Relaxed crystal structures

LiLa2NbO6 (P21/c), relaxed in r2SCAN+U:
{"group": "P2_1/c", "cell": {"a": 5.62, "b": 5.777, "c": 9.712, "beta": 125.07}, "sites": [["Li", "2a", 0, 0, 0], ["La", "4e", 0.2381, 0.0509, 0.7482], ["Nb", "2d", 0.5, 0, 0.5], ["O", "4e", 0.1676, 0.1899, 0.4541], ["O", "4e", 0.2605, 0.7155, 0.4482], ["O", "4e", 0.353, 0.0311, 0.2596]]}
